Relaxed crystal structures

La36W5SbO72 (P-1), relaxed in PBEsol:
{"group": "P-1", "cell": {"a": 12.26, "b": 12.26, "c": 14.207, "alpha": 65.5, "beta": 79.28, "gamma": 66.91}, "sites": [["La", "2i", 0.0264, 0.6347, 0.5181], ["La", "2i", 0.0276, 0.3304, 0.7494], ["La", "2i", 0.0713, 0.9295, 0.3036], ["La", "2i", 0.0948, 0.2377, 0.0294], ["La", "2i", 0.1395, 0.8361, 0.5839], ["La", "2i", 0.1406, 0.5319, 0.8151], ["La", "2i", 0.1942, 0.799, 0.853], ["La", "2i", 0.1948, 0.4958, 0.0832], ["La", "2i", 0.2386, 0.0951, 0.6373], ["La", "2i", 0.2614, 0.4042, 0.3631], ["La", "2i", 0.3056, 0.0028, 0.9172], ["La", "2i", 0.3062, 0.6985, 0.1483], ["La", "2i", 0.3594, 0.9678, 0.185], ["La", "2i", 0.3608, 0.6639, 0.4169], ["La", "2i", 0.4059, 0.2626, 0.9696], ["La", "2i", 0.4294, 0.5697, 0.6979], ["La", "2i", 0.4721, 0.1712, 0.2486], ["La", "2i", 0.4738, 0.8657, 0.4821], ["W", "1a", 0, 0, 0], ["W", "2i", 0.1663, 0.1664, 0.3337], ["W", "2i", 0.3334, 0.333, 0.6664], ["Sb", "1e", 0.5, 0.5, 0], ["O", "2i", 0.0033, 0.2871, 0.3218], ["O", "2i", 0.0098, 0.0405, 0.1164], ["O", "2i", 0.014, 0.4167, 0.8727], ["O", "2i", 0.0359, 0.2127, 0.6542], ["O", "2i", 0.0658, 0.1329, 0.9152], ["O", "2i", 0.0717, 0.5144, 0.4098], ["O", "2i", 0.0938, 0.6515, 0.9234], ["O", "2i", 0.0998, 0.0338, 0.4179], ["O", "2i", 0.131, 0.9536, 0.6792], ["O", "2i", 0.154, 0.7489, 0.4603], ["O", "2i", 0.1561, 0.1267, 0.2171], ["O", "2i", 0.1625, 0.8802, 0.0124], ["O", "2i", 0.1706, 0.4536, 0.6536], ["O", "2i", 0.176, 0.2062, 0.4506], ["O", "2i", 0.1784, 0.5839, 0.2074], ["O", "2i", 0.2024, 0.379, 0.987], ["O", "2i", 0.2315, 0.2993, 0.2497], ["O", "2i", 0.2386, 0.681, 0.7427], ["O", "2i", 0.2615, 0.8195, 0.2585], ["O", "2i", 0.2671, 0.2003, 0.7508], ["O", "2i", 0.2962, 0.1196, 0.0133], ["O", "2i", 0.3208, 0.9154, 0.7935], ["O", "2i", 0.3233, 0.2926, 0.5499], ["O", "2i", 0.3287, 0.0462, 0.3459], ["O", "2i", 0.3297, 0.6249, 0.9904], ["O", "2i", 0.3427, 0.3725, 0.7829], ["O", "2i", 0.3459, 0.7516, 0.54], ["O", "2i", 0.3681, 0.546, 0.3224], ["O", "2i", 0.3995, 0.4656, 0.5823], ["O", "2i", 0.4041, 0.8488, 0.0765], ["O", "2i", 0.4281, 0.3631, 0.0867], ["O", "2i", 0.4282, 0.9854, 0.5905], ["O", "2i", 0.4637, 0.287, 0.346], ["O", "2i", 0.4882, 0.0804, 0.1268], ["O", "2i", 0.4901, 0.4547, 0.8799], ["O", "2i", 0.496, 0.2126, 0.6783]]}

La36NbW5O72 (P-1), relaxed in PBEsol:
{"group": "P-1", "cell": {"a": 12.251, "b": 12.251, "c": 14.201, "alpha": 79.27, "beta": 65.53, "gamma": 66.92}, "sites": [["La", "2i", 0.0036, 0.3032, 0.9174], ["La", "2i", 0.0324, 0.6397, 0.8149], ["La", "2i", 0.0694, 0.9291, 0.698], ["La", "2i", 0.0959, 0.2384, 0.6365], ["La", "2i", 0.1348, 0.5263, 0.518], ["La", "2i", 0.164, 0.8608, 0.4165], ["La", "2i", 0.1694, 0.473, 0.2504], ["La", "2i", 0.1974, 0.808, 0.1473], ["La", "2i", 0.2357, 0.0939, 0.0299], ["La", "2i", 0.2618, 0.4052, 0.9708], ["La", "2i", 0.2994, 0.6939, 0.8533], ["La", "2i", 0.3288, 0.0283, 0.7514], ["La", "2i", 0.3364, 0.6394, 0.5838], ["La", "2i", 0.3656, 0.9738, 0.4822], ["La", "2i", 0.4048, 0.2614, 0.3626], ["La", "2i", 0.4294, 0.5717, 0.3033], ["La", "2i", 0.4678, 0.8595, 0.1845], ["La", "2i", 0.4964, 0.1944, 0.0831], ["Nb", "1a", 0, 0, 0], ["W", "1e", 0.5, 0.5, 0], ["W", "2i", 0.1667, 0.1669, 0.3334], ["W", "2i", 0.3336, 0.3334, 0.6664], ["O", "2i", 0.0144, 0.5718, 0.4098], ["O", "2i", 0.0342, 0.1007, 0.4178], ["O", "2i", 0.0455, 0.0092, 0.1193], ["O", "2i", 0.0462, 0.3298, 0.3464], ["O", "2i", 0.0458, 0.8686, 0.3222], ["O", "2i", 0.0826, 0.4872, 0.1271], ["O", "2i", 0.0836, 0.6792, 0.2075], ["O", "2i", 0.1201, 0.2978, 0.0134], ["O", "2i", 0.1236, 0.8306, 0.9907], ["O", "2i", 0.1269, 0.1578, 0.2171], ["O", "2i", 0.1361, 0.0715, 0.9143], ["O", "2i", 0.1519, 0.594, 0.9233], ["O", "2i", 0.1809, 0.7385, 0.7428], ["O", "2i", 0.2008, 0.2682, 0.75], ["O", "2i", 0.2075, 0.1766, 0.45], ["O", "2i", 0.2129, 0.0361, 0.6543], ["O", "2i", 0.213, 0.4967, 0.678], ["O", "2i", 0.249, 0.6541, 0.4601], ["O", "2i", 0.2515, 0.8459, 0.5399], ["O", "2i", 0.2873, 0.0042, 0.3213], ["O", "2i", 0.2872, 0.4641, 0.3457], ["O", "2i", 0.2941, 0.3238, 0.5493], ["O", "2i", 0.2994, 0.2333, 0.2492], ["O", "2i", 0.3191, 0.7618, 0.2578], ["O", "2i", 0.349, 0.9043, 0.0759], ["O", "2i", 0.3667, 0.4346, 0.0847], ["O", "2i", 0.3732, 0.3437, 0.7831], ["O", "2i", 0.3796, 0.2034, 0.987], ["O", "2i", 0.3806, 0.6627, 0.012], ["O", "2i", 0.4154, 0.8208, 0.7937], ["O", "2i", 0.4194, 0.0118, 0.8731], ["O", "2i", 0.4539, 0.171, 0.6542], ["O", "2i", 0.4537, 0.6308, 0.6794], ["O", "2i", 0.4594, 0.4902, 0.8836], ["O", "2i", 0.4664, 0.4, 0.5822], ["O", "2i", 0.4853, 0.9282, 0.5906]]}
